Relaxed surfaces of InZrS3 (P-31m)

Miller indices refer to the conventional cell with roughly a = 6.4 Å, c = 7.3 Å. A slab's termination, or an adsorbate's site, needn't be the most stable one. Unless it was free, the lattice is the bulk crystal's, which may come from another functional.

A (0001) slab (8 In, 24 S and 8 Zr atoms), relaxed in r2SCAN+rVV10:
40
Lattice="6.4147 0 0 0 11.1106 0 0 0 29.3898" pbc="T T F"
In 6.395 0 7.742
S 4.308 3.589 9.593
S 0.965 5.555 9.582
S 4.308 7.522 9.593
S 4.252 0 9.679
S 1.085 1.84 9.676
S 1.085 9.27 9.676
In 3.204 5.555 10.859
Zr 6.391 3.723 11.06
Zr 6.391 7.387 11.06
Zr 3.224 1.871 11.156
Zr 3.224 9.24 11.156
In 6.412 0 11.267
S 2.103 3.693 12.516
S 5.356 5.555 12.513
S 2.103 7.417 12.516
S 2.233 0 12.629
S 5.314 1.94 12.626
S 5.314 9.17 12.626
In 3.18 5.555 14.543
In 0.028 0 14.846
S 4.308 3.615 16.764
S 0.975 5.555 16.761
S 4.308 7.495 16.764
S 4.266 0 16.877
S 1.104 1.862 16.874
S 1.104 9.249 16.874
In 3.21 5.555 18.123
Zr 6.398 3.685 18.234
Zr 6.398 7.426 18.234
Zr 3.231 1.832 18.329
Zr 3.231 9.279 18.329
In 0.003 0 18.531
S 2.123 3.715 19.714
S 5.37 5.555 19.711
S 2.123 7.396 19.714
S 2.242 0 19.808
S 5.314 1.966 19.797
S 5.314 9.144 19.797
In 3.227 5.555 21.648

A (0001) slab (4 In, 12 S and 4 Zr atoms), relaxed in r2SCAN+rVV10 with the first 7 atoms held:
20
Lattice="6.4147 0 0 -3.2074 5.5553 0 0 0 27.2654" pbc="T T F"
In 0 0 11.097
Zr 3.207 1.852 11.097
Zr 0 3.704 11.097
S 2.198 0 12.57
S -1.099 1.904 12.57
S 2.108 3.652 12.57
In 0 0 14.695
In 0 0 7.683
S 4.234 0 9.58
S 1.09 1.889 9.58
S -2.117 3.667 9.58
S 4.255 0 16.43
S 1.08 1.87 16.43
S -2.128 3.685 16.43
Zr 3.207 1.852 17.903
Zr 0 3.704 17.903
In 0 0 18.169
S 2.248 0 19.374
S -1.124 1.947 19.374
S 2.083 3.608 19.374
